Relaxed structures from a DFT study of an adlayer of atomic C on N-terminated ε-TaN(10-11)

They can include metastable forms and reference structures, such as a clean host or a free molecule. Learned potentials proposed many of the starting structures, and made any amorphous part.

A slab (C6N48Ta48), relaxed in rev-vdW-DF2 with the first 56 atoms held:
102
Lattice="10.7408 0 0 0 10.4199 0 0 0 25" pbc="T T F"
N 3.712 1.023 6
N 9.083 3.628 6
N 3.712 6.233 6
N 9.083 8.838 6
Ta 5.541 0 6.553
Ta 0.17 2.605 6.553
Ta 5.541 5.21 6.553
Ta 0.17 7.815 6.553
Ta 2.224 0 6.961
N 7.594 0.559 6.961
Ta 7.594 2.605 6.961
N 2.224 3.164 6.961
Ta 2.224 5.21 6.961
N 7.594 5.769 6.961
Ta 7.594 7.815 6.961
N 2.224 8.374 6.961
Ta 9.648 0 7.369
Ta 4.277 2.605 7.369
Ta 9.648 5.21 7.369
Ta 4.277 7.815 7.369
N 0.735 1.023 7.922
N 6.106 3.628 7.922
N 0.735 6.233 7.922
N 6.106 8.838 7.922
N 5.292 1.023 8.447
N 10.662 3.628 8.447
N 5.292 6.233 8.447
N 10.662 8.838 8.447
Ta 7.12 0 9
Ta 1.75 2.605 9
Ta 7.12 5.21 9
Ta 1.75 7.815 9
Ta 3.803 0 9.408
N 9.174 0.559 9.408
Ta 9.174 2.605 9.408
N 3.803 3.164 9.408
Ta 3.803 5.21 9.408
N 9.174 5.769 9.408
Ta 9.174 7.815 9.408
N 3.803 8.374 9.408
Ta 0.486 0 9.816
Ta 5.857 2.605 9.816
Ta 0.486 5.21 9.816
Ta 5.857 7.815 9.816
N 2.315 1.023 10.369
N 7.685 3.628 10.369
N 2.315 6.233 10.369
N 7.685 8.838 10.369
N 6.872 1.023 10.894
N 1.501 3.628 10.894
N 6.872 6.233 10.894
N 1.501 8.838 10.894
Ta 8.7 0 11.447
Ta 3.33 2.605 11.447
Ta 8.7 5.21 11.447
Ta 3.33 7.815 11.447
Ta 0.002 2.593 11.83
Ta 10.735 7.799 11.843
Ta 5.387 0.001 11.888
N 0.012 0.548 11.875
N 5.398 3.176 11.852
Ta 5.367 5.218 11.876
N -0.001 5.76 11.872
N 5.385 8.38 11.87
Ta 7.465 2.63 12.235
Ta 7.448 7.832 12.246
Ta 2.066 0.015 12.301
Ta 2.049 5.237 12.26
N 9.29 3.623 12.809
N 9.269 8.828 12.813
N 3.922 1.041 12.922
N 3.889 6.23 12.871
N 8.431 1.052 13.191
N 3.027 3.653 13.205
N 8.404 6.249 13.206
N 3.013 8.818 13.349
Ta 5.031 2.703 13.934
Ta 10.254 5.13 14.009
Ta 4.957 7.797 13.961
Ta 10.264 10.333 13.991
N 1.474 0.6 14.324
Ta 1.47 2.647 14.275
N 7.073 3.226 14.285
Ta 1.46 7.753 14.295
N 7.001 8.351 14.308
N 1.553 5.714 14.365
Ta 7.08 10.403 14.388
Ta 7.021 5.227 14.465
Ta 8.98 2.45 14.71
Ta 3.572 4.939 14.725
Ta 8.963 7.65 14.719
Ta 3.456 0.606 14.911
C 3.284 8.724 14.853
N 10.694 8.642 15.146
N 10.658 3.461 15.177
N 5.588 1.23 15.328
N 5.211 6.321 15.34
C 3.299 2.69 15.389
C 8.799 0.524 15.491
C 8.766 5.76 15.521
C 5.418 0.132 15.95
C 5.375 5.187 15.966

A slab (C6N48Ta48), relaxed in rev-vdW-DF2 with the first 56 atoms held:
102
Lattice="10.7408 0 0 0 10.4199 0 0 0 25" pbc="T T F"
N 3.712 1.023 6
N 9.083 3.628 6
N 3.712 6.233 6
N 9.083 8.838 6
Ta 5.541 0 6.553
Ta 0.17 2.605 6.553
Ta 5.541 5.21 6.553
Ta 0.17 7.815 6.553
Ta 2.224 0 6.961
N 7.594 0.559 6.961
Ta 7.594 2.605 6.961
N 2.224 3.164 6.961
Ta 2.224 5.21 6.961
N 7.594 5.769 6.961
Ta 7.594 7.815 6.961
N 2.224 8.374 6.961
Ta 9.648 0 7.369
Ta 4.277 2.605 7.369
Ta 9.648 5.21 7.369
Ta 4.277 7.815 7.369
N 0.735 1.023 7.922
N 6.106 3.628 7.922
N 0.735 6.233 7.922
N 6.106 8.838 7.922
N 5.292 1.023 8.447
N 10.662 3.628 8.447
N 5.292 6.233 8.447
N 10.662 8.838 8.447
Ta 7.12 0 9
Ta 1.75 2.605 9
Ta 7.12 5.21 9
Ta 1.75 7.815 9
Ta 3.803 0 9.408
N 9.174 0.559 9.408
Ta 9.174 2.605 9.408
N 3.803 3.164 9.408
Ta 3.803 5.21 9.408
N 9.174 5.769 9.408
Ta 9.174 7.815 9.408
N 3.803 8.374 9.408
Ta 0.486 0 9.816
Ta 5.857 2.605 9.816
Ta 0.486 5.21 9.816
Ta 5.857 7.815 9.816
N 2.315 1.023 10.369
N 7.685 3.628 10.369
N 2.315 6.233 10.369
N 7.685 8.838 10.369
N 6.872 1.023 10.894
N 1.501 3.628 10.894
N 6.872 6.233 10.894
N 1.501 8.838 10.894
Ta 8.7 0 11.447
Ta 3.33 2.605 11.447
Ta 8.7 5.21 11.447
Ta 3.33 7.815 11.447
N 0.02 0.566 11.85
Ta 5.366 5.199 11.839
N 0.018 5.769 11.843
Ta 5.373 10.402 11.846
Ta 0.007 2.611 11.87
N 5.381 3.155 11.864
Ta 10.736 7.825 11.869
N 5.387 8.349 11.861
Ta 2.094 5.226 12.226
Ta 2.08 0.013 12.259
Ta 7.415 2.623 12.271
Ta 7.437 7.828 12.273
N 3.903 1.029 12.81
N 9.255 3.652 12.809
N 3.895 6.234 12.8
N 9.243 8.878 12.82
N 3.035 3.638 13.195
N 8.426 1.022 13.397
N 8.441 6.197 13.392
N 3.087 8.82 13.409
Ta 10.406 0.003 13.928
Ta 10.422 5.201 13.92
Ta 4.978 7.709 13.926
Ta 4.918 2.594 13.952
N 1.652 0.612 14.297
N 6.911 3.175 14.339
Ta 6.742 5.195 14.295
N 1.66 5.764 14.289
N 6.932 8.341 14.349
Ta 6.774 10.377 14.292
Ta 1.643 2.638 14.438
Ta 1.451 7.762 14.389
Ta 3.62 0.064 14.672
Ta 8.978 2.707 14.686
Ta 3.594 5.017 14.714
Ta 9.028 7.833 14.695
C 8.643 0.635 14.937
C 8.639 5.756 14.945
C 3.314 8.449 15.03
N 5.341 0.92 15.181
N 5.256 6.074 15.202
N 0.004 3.772 15.323
N 10.711 8.986 15.306
C 3.384 3.132 15.528
C 10.738 2.659 16.024
C 10.73 7.815 16.006

A slab (C6N48Ta48), relaxed in rev-vdW-DF2 with the first 56 atoms held:
102
Lattice="10.7408 0 0 0 10.4199 0 0 0 25" pbc="T T F"
N 3.712 1.023 6
N 9.083 3.628 6
N 3.712 6.233 6
N 9.083 8.838 6
Ta 5.541 0 6.553
Ta 0.17 2.605 6.553
Ta 5.541 5.21 6.553
Ta 0.17 7.815 6.553
Ta 2.224 0 6.961
N 7.594 0.559 6.961
Ta 7.594 2.605 6.961
N 2.224 3.164 6.961
Ta 2.224 5.21 6.961
N 7.594 5.769 6.961
Ta 7.594 7.815 6.961
N 2.224 8.374 6.961
Ta 9.648 0 7.369
Ta 4.277 2.605 7.369
Ta 9.648 5.21 7.369
Ta 4.277 7.815 7.369
N 0.735 1.023 7.922
N 6.106 3.628 7.922
N 0.735 6.233 7.922
N 6.106 8.838 7.922
N 5.292 1.023 8.447
N 10.662 3.628 8.447
N 5.292 6.233 8.447
N 10.662 8.838 8.447
Ta 7.12 0 9
Ta 1.75 2.605 9
Ta 7.12 5.21 9
Ta 1.75 7.815 9
Ta 3.803 0 9.408
N 9.174 0.559 9.408
Ta 9.174 2.605 9.408
N 3.803 3.164 9.408
Ta 3.803 5.21 9.408
N 9.174 5.769 9.408
Ta 9.174 7.815 9.408
N 3.803 8.374 9.408
Ta 0.486 0 9.816
Ta 5.857 2.605 9.816
Ta 0.486 5.21 9.816
Ta 5.857 7.815 9.816
N 2.315 1.023 10.369
N 7.685 3.628 10.369
N 2.315 6.233 10.369
N 7.685 8.838 10.369
N 6.872 1.023 10.894
N 1.501 3.628 10.894
N 6.872 6.233 10.894
N 1.501 8.838 10.894
Ta 8.7 0 11.447
Ta 3.33 2.605 11.447
Ta 8.7 5.21 11.447
Ta 3.33 7.815 11.447
N 5.389 3.151 11.846
Ta 5.374 5.203 11.85
N 0.01 5.762 11.834
Ta 10.733 7.814 11.838
N 5.386 8.368 11.848
Ta 5.361 0.004 11.857
N 0.024 0.548 11.858
Ta 0 2.602 11.864
Ta 7.446 7.829 12.246
Ta 2.086 0.016 12.259
Ta 7.443 2.615 12.268
Ta 2.061 5.219 12.252
N 3.868 1.048 12.806
N 9.242 3.651 12.806
N 3.897 6.252 12.797
N 9.264 8.861 12.798
N 8.445 0.984 13.383
N 3.069 3.627 13.409
N 8.443 6.221 13.399
N 3.074 8.783 13.376
Ta 5.006 2.558 13.928
Ta 10.378 5.159 13.906
Ta 5.047 7.795 13.906
Ta 10.415 10.415 13.925
N 1.632 0.522 14.32
N 6.973 3.188 14.325
Ta 6.794 5.193 14.302
N 1.591 5.83 14.284
Ta 1.38 7.834 14.277
N 6.982 8.382 14.288
Ta 1.422 2.535 14.399
Ta 6.744 10.39 14.37
Ta 3.629 5.321 14.643
Ta 9.051 2.579 14.685
Ta 8.99 7.916 14.651
Ta 3.676 10.38 14.694
C 8.633 0.512 14.958
C 3.281 3.292 14.979
C 8.673 5.88 14.977
C 3.281 8.311 14.952
N 5.332 6.159 15.209
N 10.676 8.782 15.221
N 5.295 1.176 15.349
N 10.7 3.77 15.318
C 10.717 2.595 16.026
C 5.339 10.412 16.04

A slab (C8N48Ta48), relaxed in rev-vdW-DF2 with the first 56 atoms held:
104
Lattice="10.7408 0 0 0 10.4199 0 0 0 25" pbc="T T F"
N 3.712 1.023 6
N 9.083 3.628 6
N 3.712 6.233 6
N 9.083 8.838 6
Ta 5.541 0 6.553
Ta 0.17 2.605 6.553
Ta 5.541 5.21 6.553
Ta 0.17 7.815 6.553
Ta 2.224 0 6.961
N 7.594 0.559 6.961
Ta 7.594 2.605 6.961
N 2.224 3.164 6.961
Ta 2.224 5.21 6.961
N 7.594 5.769 6.961
Ta 7.594 7.815 6.961
N 2.224 8.374 6.961
Ta 9.648 0 7.369
Ta 4.277 2.605 7.369
Ta 9.648 5.21 7.369
Ta 4.277 7.815 7.369
N 0.735 1.023 7.922
N 6.106 3.628 7.922
N 0.735 6.233 7.922
N 6.106 8.838 7.922
N 5.292 1.023 8.447
N 10.662 3.628 8.447
N 5.292 6.233 8.447
N 10.662 8.838 8.447
Ta 7.12 0 9
Ta 1.75 2.605 9
Ta 7.12 5.21 9
Ta 1.75 7.815 9
Ta 3.803 0 9.408
N 9.174 0.559 9.408
Ta 9.174 2.605 9.408
N 3.803 3.164 9.408
Ta 3.803 5.21 9.408
N 9.174 5.769 9.408
Ta 9.174 7.815 9.408
N 3.803 8.374 9.408
Ta 0.486 0 9.816
Ta 5.857 2.605 9.816
Ta 0.486 5.21 9.816
Ta 5.857 7.815 9.816
N 2.315 1.023 10.369
N 7.685 3.628 10.369
N 2.315 6.233 10.369
N 7.685 8.838 10.369
N 6.872 1.023 10.894
N 1.501 3.628 10.894
N 6.872 6.233 10.894
N 1.501 8.838 10.894
Ta 8.7 0 11.447
Ta 3.33 2.605 11.447
Ta 8.7 5.21 11.447
Ta 3.33 7.815 11.447
N 0.015 0.551 11.84
N 5.386 3.156 11.84
N 0.015 5.761 11.84
N 5.386 8.366 11.84
Ta 10.737 2.601 11.851
Ta 5.367 5.206 11.851
Ta 10.737 7.811 11.852
Ta 5.367 10.416 11.851
Ta 2.077 0.019 12.255
Ta 7.448 2.624 12.255
Ta 2.078 5.229 12.255
Ta 7.448 7.834 12.255
N 3.88 1.042 12.805
N 9.251 3.647 12.805
N 3.881 6.252 12.805
N 9.251 8.857 12.805
N 8.442 1.003 13.385
N 3.072 3.607 13.385
N 8.442 6.212 13.385
N 3.072 8.817 13.385
Ta 5.019 2.583 13.926
Ta 10.39 5.188 13.926
Ta 5.019 7.793 13.926
Ta 10.389 10.397 13.926
N 1.614 0.545 14.302
N 6.984 3.151 14.302
N 1.614 5.756 14.302
N 6.984 8.361 14.302
Ta 1.4 2.55 14.362
Ta 6.77 5.155 14.362
Ta 1.4 7.761 14.362
Ta 6.77 10.365 14.362
Ta 3.623 0.033 14.689
Ta 8.993 2.639 14.689
Ta 3.623 5.244 14.69
Ta 8.994 7.847 14.69
C 8.627 0.583 14.943
C 3.257 3.187 14.943
C 8.627 5.791 14.943
C 3.257 8.396 14.943
N 5.315 1.166 15.319
N 10.686 3.771 15.319
N 5.315 6.376 15.32
N 10.685 8.981 15.32
C 10.722 2.599 16
C 5.351 5.205 16
C 10.722 7.809 16
C 5.352 10.414 16

A slab (C8N48Ta48), relaxed in rev-vdW-DF2 with the first 56 atoms held:
104
Lattice="10.7408 0 0 0 10.4199 0 0 0 25" pbc="T T F"
N 3.712 1.023 6
N 9.083 3.628 6
N 3.712 6.233 6
N 9.083 8.838 6
Ta 5.541 0 6.553
Ta 0.17 2.605 6.553
Ta 5.541 5.21 6.553
Ta 0.17 7.815 6.553
Ta 2.224 0 6.961
N 7.594 0.559 6.961
Ta 7.594 2.605 6.961
N 2.224 3.164 6.961
Ta 2.224 5.21 6.961
N 7.594 5.769 6.961
Ta 7.594 7.815 6.961
N 2.224 8.374 6.961
Ta 9.648 0 7.369
Ta 4.277 2.605 7.369
Ta 9.648 5.21 7.369
Ta 4.277 7.815 7.369
N 0.735 1.023 7.922
N 6.106 3.628 7.922
N 0.735 6.233 7.922
N 6.106 8.838 7.922
N 5.292 1.023 8.447
N 10.662 3.628 8.447
N 5.292 6.233 8.447
N 10.662 8.838 8.447
Ta 7.12 0 9
Ta 1.75 2.605 9
Ta 7.12 5.21 9
Ta 1.75 7.815 9
Ta 3.803 0 9.408
N 9.174 0.559 9.408
Ta 9.174 2.605 9.408
N 3.803 3.164 9.408
Ta 3.803 5.21 9.408
N 9.174 5.769 9.408
Ta 9.174 7.815 9.408
N 3.803 8.374 9.408
Ta 0.486 0 9.816
Ta 5.857 2.605 9.816
Ta 0.486 5.21 9.816
Ta 5.857 7.815 9.816
N 2.315 1.023 10.369
N 7.685 3.628 10.369
N 2.315 6.233 10.369
N 7.685 8.838 10.369
N 6.872 1.023 10.894
N 1.501 3.628 10.894
N 6.872 6.233 10.894
N 1.501 8.838 10.894
Ta 8.7 0 11.447
Ta 3.33 2.605 11.447
Ta 8.7 5.21 11.447
Ta 3.33 7.815 11.447
N 0.014 0.554 11.847
Ta 0.007 2.606 11.844
N 5.39 3.166 11.835
N 0.022 5.775 11.833
Ta 5.357 5.216 11.851
Ta 10.728 7.818 11.858
N 5.377 8.358 11.857
Ta 5.381 10.398 11.858
Ta 7.441 2.643 12.246
Ta 2.101 5.237 12.236
Ta 2.097 0.018 12.276
Ta 7.42 7.815 12.271
N 9.274 3.66 12.789
N 3.886 6.234 12.834
N 9.223 8.849 12.826
N 3.921 1.027 12.883
N 3.03 3.635 13.216
N 8.438 1.054 13.39
N 8.441 6.175 13.383
N 3.021 8.835 13.351
Ta 4.996 2.669 13.915
Ta 10.435 5.228 13.906
Ta 10.35 10.406 13.919
Ta 4.909 7.759 13.973
N 1.53 0.595 14.271
Ta 1.51 2.61 14.349
N 6.972 3.228 14.263
N 1.665 5.766 14.311
N 6.943 8.271 14.333
Ta 6.848 10.303 14.312
Ta 6.71 5.222 14.386
Ta 1.476 7.767 14.366
Ta 8.956 2.787 14.672
Ta 9.007 7.775 14.69
Ta 3.566 4.894 14.757
Ta 3.495 0.523 14.885
C 8.63 0.707 14.932
C 8.63 5.692 14.941
C 3.259 8.706 14.877
N 5.555 1.223 15.287
N 10.737 3.821 15.338
N 10.68 8.967 15.298
C 3.311 2.639 15.394
N 5.103 6.329 15.374
C 5.403 0.088 15.916
C 10.711 2.71 16.027
C 5.296 5.161 16.013
C 0.006 7.811 15.984

A slab (C8N48Ta48), relaxed in rev-vdW-DF2 with the first 56 atoms held:
104
Lattice="10.7408 0 0 0 10.4199 0 0 0 25" pbc="T T F"
N 3.712 1.023 6
N 9.083 3.628 6
N 3.712 6.233 6
N 9.083 8.838 6
Ta 5.541 0 6.553
Ta 0.17 2.605 6.553
Ta 5.541 5.21 6.553
Ta 0.17 7.815 6.553
Ta 2.224 0 6.961
N 7.594 0.559 6.961
Ta 7.594 2.605 6.961
N 2.224 3.164 6.961
Ta 2.224 5.21 6.961
N 7.594 5.769 6.961
Ta 7.594 7.815 6.961
N 2.224 8.374 6.961
Ta 9.648 0 7.369
Ta 4.277 2.605 7.369
Ta 9.648 5.21 7.369
Ta 4.277 7.815 7.369
N 0.735 1.023 7.922
N 6.106 3.628 7.922
N 0.735 6.233 7.922
N 6.106 8.838 7.922
N 5.292 1.023 8.447
N 10.662 3.628 8.447
N 5.292 6.233 8.447
N 10.662 8.838 8.447
Ta 7.12 0 9
Ta 1.75 2.605 9
Ta 7.12 5.21 9
Ta 1.75 7.815 9
Ta 3.803 0 9.408
N 9.174 0.559 9.408
Ta 9.174 2.605 9.408
N 3.803 3.164 9.408
Ta 3.803 5.21 9.408
N 9.174 5.769 9.408
Ta 9.174 7.815 9.408
N 3.803 8.374 9.408
Ta 0.486 0 9.816
Ta 5.857 2.605 9.816
Ta 0.486 5.21 9.816
Ta 5.857 7.815 9.816
N 2.315 1.023 10.369
N 7.685 3.628 10.369
N 2.315 6.233 10.369
N 7.685 8.838 10.369
N 6.872 1.023 10.894
N 1.501 3.628 10.894
N 6.872 6.233 10.894
N 1.501 8.838 10.894
Ta 8.7 0 11.447
Ta 3.33 2.605 11.447
Ta 8.7 5.21 11.447
Ta 3.33 7.815 11.447
N 0.012 0.557 11.844
N 0.03 5.772 11.846
N 5.396 8.373 11.801
Ta 10.738 2.6 11.857
N 5.381 3.153 11.859
Ta 5.367 5.206 11.871
Ta 0.01 7.82 11.864
Ta 5.371 10.411 11.855
Ta 2.084 0.027 12.236
Ta 7.426 2.632 12.268
Ta 2.115 5.23 12.274
Ta 7.439 7.826 12.257
N 3.882 1.011 12.838
N 9.25 3.645 12.815
N 3.899 6.26 12.811
N 9.254 8.856 12.819
N 3.024 8.857 13.219
N 3.042 3.615 13.348
N 8.43 1.023 13.405
N 8.438 6.192 13.388
Ta 4.982 7.881 13.844
Ta 4.933 2.534 13.938
Ta 10.425 5.209 13.904
Ta 10.392 10.418 13.93
N 1.633 0.532 14.315
N 6.923 3.195 14.323
Ta 6.756 5.206 14.339
N 1.642 5.8 14.28
Ta 1.507 2.537 14.357
Ta 1.572 7.805 14.416
N 6.944 8.288 14.353
Ta 6.767 10.343 14.391
Ta 8.976 2.69 14.693
Ta 8.984 7.852 14.693
Ta 3.593 10.143 14.713
C 8.618 0.614 14.95
C 3.308 3.455 14.867
Ta 3.627 5.708 14.903
C 8.665 5.776 14.95
N 5.207 1.08 15.324
N 0.001 3.767 15.282
N 10.692 9.007 15.332
C 3.476 7.755 15.366
C 0.019 2.622 15.965
C 0.003 7.867 15.996
C 5.335 10.331 15.98
N 5.678 5.3 16.117
C 4.745 5.276 16.873

A slab (C10N48Ta48), relaxed in rev-vdW-DF2 with the first 56 atoms held:
106
Lattice="10.7408 0 0 0 10.4199 0 0 0 25" pbc="T T F"
N 3.712 1.023 6
N 9.083 3.628 6
N 3.712 6.233 6
N 9.083 8.838 6
Ta 5.541 0 6.553
Ta 0.17 2.605 6.553
Ta 5.541 5.21 6.553
Ta 0.17 7.815 6.553
Ta 2.224 0 6.961
N 7.594 0.559 6.961
Ta 7.594 2.605 6.961
N 2.224 3.164 6.961
Ta 2.224 5.21 6.961
N 7.594 5.769 6.961
Ta 7.594 7.815 6.961
N 2.224 8.374 6.961
Ta 9.648 0 7.369
Ta 4.277 2.605 7.369
Ta 9.648 5.21 7.369
Ta 4.277 7.815 7.369
N 0.735 1.023 7.922
N 6.106 3.628 7.922
N 0.735 6.233 7.922
N 6.106 8.838 7.922
N 5.292 1.023 8.447
N 10.662 3.628 8.447
N 5.292 6.233 8.447
N 10.662 8.838 8.447
Ta 7.12 0 9
Ta 1.75 2.605 9
Ta 7.12 5.21 9
Ta 1.75 7.815 9
Ta 3.803 0 9.408
N 9.174 0.559 9.408
Ta 9.174 2.605 9.408
N 3.803 3.164 9.408
Ta 3.803 5.21 9.408
N 9.174 5.769 9.408
Ta 9.174 7.815 9.408
N 3.803 8.374 9.408
Ta 0.486 0 9.816
Ta 5.857 2.605 9.816
Ta 0.486 5.21 9.816
Ta 5.857 7.815 9.816
N 2.315 1.023 10.369
N 7.685 3.628 10.369
N 2.315 6.233 10.369
N 7.685 8.838 10.369
N 6.872 1.023 10.894
N 1.501 3.628 10.894
N 6.872 6.233 10.894
N 1.501 8.838 10.894
Ta 8.7 0 11.447
Ta 3.33 2.605 11.447
Ta 8.7 5.21 11.447
Ta 3.33 7.815 11.447
N 0 0.569 11.776
N 5.388 3.181 11.844
N 0.009 5.691 11.822
N 5.368 8.407 11.824
Ta 5.372 10.41 11.832
Ta 10.728 2.603 11.858
Ta 5.332 5.234 11.875
Ta 0.079 7.766 11.974
Ta 7.464 2.625 12.23
Ta 2.042 0.056 12.254
Ta 2.068 5.168 12.254
Ta 7.452 7.838 12.314
N 3.91 1.092 12.768
N 9.225 3.603 12.829
N 3.819 6.239 12.823
N 9.302 8.835 12.846
N 8.373 1.037 13.203
N 8.502 6.218 13.349
N 3.065 3.567 13.411
N 3.084 9.073 13.363
C 1.104 6.992 13.748
Ta 10.29 0.137 13.812
Ta 5.091 2.622 13.886
Ta 10.28 5.081 13.928
N 1.501 5.717 14.203
N 6.254 7.12 14.152
N 7.007 3.102 14.35
Ta 6.98 5.138 14.293
Ta 1.268 2.566 14.432
Ta 4.638 8.343 14.416
C 7.006 8.256 14.437
Ta 6.949 10.371 14.366
N 1.431 0.43 14.476
Ta 3.443 0.548 14.646
Ta 8.939 2.322 14.747
Ta 3.624 5.367 14.772
C 3.24 3.09 14.867
C 8.733 6.13 14.9
Ta 9.096 8.355 14.893
Ta 1.746 8.562 14.986
N 5.413 1.014 15.422
N 10.512 3.729 15.398
C 8.805 10.373 15.38
C 3.307 7.293 15.529
C 5.106 10.096 15.533
C 10.625 2.556 16.068
N 5.795 5.124 16.063
N 10.62 8.235 16.415
C 4.81 5.12 16.737
C 0.82 8.54 17.094

A slab (C10N48Ta48), relaxed in rev-vdW-DF2 with the first 56 atoms held:
106
Lattice="10.7408 0 0 0 10.4199 0 0 0 25" pbc="T T F"
N 3.712 1.023 6
N 9.083 3.628 6
N 3.712 6.233 6
N 9.083 8.838 6
Ta 5.541 0 6.553
Ta 0.17 2.605 6.553
Ta 5.541 5.21 6.553
Ta 0.17 7.815 6.553
Ta 2.224 0 6.961
N 7.594 0.559 6.961
Ta 7.594 2.605 6.961
N 2.224 3.164 6.961
Ta 2.224 5.21 6.961
N 7.594 5.769 6.961
Ta 7.594 7.815 6.961
N 2.224 8.374 6.961
Ta 9.648 0 7.369
Ta 4.277 2.605 7.369
Ta 9.648 5.21 7.369
Ta 4.277 7.815 7.369
N 0.735 1.023 7.922
N 6.106 3.628 7.922
N 0.735 6.233 7.922
N 6.106 8.838 7.922
N 5.292 1.023 8.447
N 10.662 3.628 8.447
N 5.292 6.233 8.447
N 10.662 8.838 8.447
Ta 7.12 0 9
Ta 1.75 2.605 9
Ta 7.12 5.21 9
Ta 1.75 7.815 9
Ta 3.803 0 9.408
N 9.174 0.559 9.408
Ta 9.174 2.605 9.408
N 3.803 3.164 9.408
Ta 3.803 5.21 9.408
N 9.174 5.769 9.408
Ta 9.174 7.815 9.408
N 3.803 8.374 9.408
Ta 0.486 0 9.816
Ta 5.857 2.605 9.816
Ta 0.486 5.21 9.816
Ta 5.857 7.815 9.816
N 2.315 1.023 10.369
N 7.685 3.628 10.369
N 2.315 6.233 10.369
N 7.685 8.838 10.369
N 6.872 1.023 10.894
N 1.501 3.628 10.894
N 6.872 6.233 10.894
N 1.501 8.838 10.894
Ta 8.7 0 11.447
Ta 3.33 2.605 11.447
Ta 8.7 5.21 11.447
Ta 3.33 7.815 11.447
Ta 0.002 2.593 11.838
N 5.379 3.176 11.839
N 0.029 5.704 11.836
Ta 0.069 7.77 11.839
N 10.737 0.562 11.858
Ta 5.327 5.24 11.852
N 5.381 8.41 11.91
Ta 5.376 10.414 11.856
Ta 7.452 2.622 12.223
Ta 2.107 5.194 12.236
Ta 2.018 0.038 12.254
Ta 7.445 7.821 12.37
N 3.888 1.073 12.759
N 9.239 3.601 12.76
N 9.351 8.857 12.784
N 3.861 6.284 12.859
N 8.392 1.043 13.212
N 3.066 3.576 13.41
N 8.513 6.163 13.376
N 2.877 9.007 13.503
Ta 5.079 2.599 13.858
Ta 10.337 4.998 13.908
Ta 10.116 0.071 14
N 1.542 5.713 14.175
C 0.77 6.89 14.152
N 6.965 3.16 14.303
Ta 6.749 5.27 14.273
Ta 4.599 8.143 14.323
N 1.34 0.636 14.375
Ta 1.33 2.663 14.356
N 6.513 7.361 14.441
Ta 7.132 0.054 14.524
Ta 9.586 7.713 14.564
C 7.445 8.331 14.574
Ta 3.483 0.374 14.661
Ta 8.873 2.536 14.752
Ta 3.646 5.344 14.799
C 3.305 3.145 14.875
C 8.654 5.798 14.922
N 10.598 3.516 15.277
C 5.194 9.867 15.338
N 5.388 0.808 15.434
Ta 1.806 8.341 15.356
C 1.789 0.039 15.632
C 8.661 0.794 15.669
C 3.412 7.202 15.71
N 10.275 9.371 15.726
N 5.668 5.076 16.052
C 10.588 8.413 16.471
C 4.761 4.929 16.823

A slab (C10N48Ta48), relaxed in rev-vdW-DF2 with the first 56 atoms held:
106
Lattice="10.7408 0 0 0 10.4199 0 0 0 25" pbc="T T F"
N 3.712 1.023 6
N 9.083 3.628 6
N 3.712 6.233 6
N 9.083 8.838 6
Ta 5.541 0 6.553
Ta 0.17 2.605 6.553
Ta 5.541 5.21 6.553
Ta 0.17 7.815 6.553
Ta 2.224 0 6.961
N 7.594 0.559 6.961
Ta 7.594 2.605 6.961
N 2.224 3.164 6.961
Ta 2.224 5.21 6.961
N 7.594 5.769 6.961
Ta 7.594 7.815 6.961
N 2.224 8.374 6.961
Ta 9.648 0 7.369
Ta 4.277 2.605 7.369
Ta 9.648 5.21 7.369
Ta 4.277 7.815 7.369
N 0.735 1.023 7.922
N 6.106 3.628 7.922
N 0.735 6.233 7.922
N 6.106 8.838 7.922
N 5.292 1.023 8.447
N 10.662 3.628 8.447
N 5.292 6.233 8.447
N 10.662 8.838 8.447
Ta 7.12 0 9
Ta 1.75 2.605 9
Ta 7.12 5.21 9
Ta 1.75 7.815 9
Ta 3.803 0 9.408
N 9.174 0.559 9.408
Ta 9.174 2.605 9.408
N 3.803 3.164 9.408
Ta 3.803 5.21 9.408
N 9.174 5.769 9.408
Ta 9.174 7.815 9.408
N 3.803 8.374 9.408
Ta 0.486 0 9.816
Ta 5.857 2.605 9.816
Ta 0.486 5.21 9.816
Ta 5.857 7.815 9.816
N 2.315 1.023 10.369
N 7.685 3.628 10.369
N 2.315 6.233 10.369
N 7.685 8.838 10.369
N 6.872 1.023 10.894
N 1.501 3.628 10.894
N 6.872 6.233 10.894
N 1.501 8.838 10.894
Ta 8.7 0 11.447
Ta 3.33 2.605 11.447
Ta 8.7 5.21 11.447
Ta 3.33 7.815 11.447
N 5.391 3.173 11.784
Ta 5.365 5.211 11.85
N 0.021 5.776 11.822
Ta 10.736 7.815 11.849
Ta 5.388 0.013 11.912
N 0.023 0.552 11.858
Ta 0.005 2.609 11.869
N 5.391 8.367 11.886
Ta 7.438 2.63 12.25
Ta 2.089 5.239 12.223
Ta 2.096 0.019 12.277
Ta 7.433 7.803 12.28
N 3.889 1.057 12.828
N 9.268 3.654 12.805
N 3.87 6.212 12.821
N 9.232 8.834 12.867
N 3.037 3.66 13.197
N 3.033 8.85 13.341
N 8.447 1.036 13.446
N 8.465 6.152 13.399
Ta 4.963 2.72 13.825
Ta 10.453 5.212 13.885
Ta 10.368 10.405 13.929
Ta 4.859 7.701 13.954
N 1.578 0.618 14.293
Ta 1.572 2.634 14.32
N 6.894 3.163 14.294
N 1.658 5.736 14.318
Ta 1.53 7.75 14.344
N 6.836 8.234 14.295
Ta 6.709 5.179 14.406
Ta 6.964 10.309 14.528
Ta 8.902 2.779 14.705
Ta 3.57 4.915 14.741
Ta 9.018 7.744 14.761
Ta 3.549 0.549 14.874
C 8.648 5.594 14.906
C 3.301 8.721 14.887
C 8.8 0.777 15.092
N 10.73 8.944 15.286
C 3.413 2.586 15.361
C 0.061 3.64 15.391
N 5.126 6.288 15.376
C 7.467 8.661 15.619
C 0.104 7.777 15.932
C 5.295 5.118 16.025
N 5.661 0.352 16.082
N 10.031 3.494 16.504
C 4.723 0.239 16.821
C 9.012 3.27 17.124
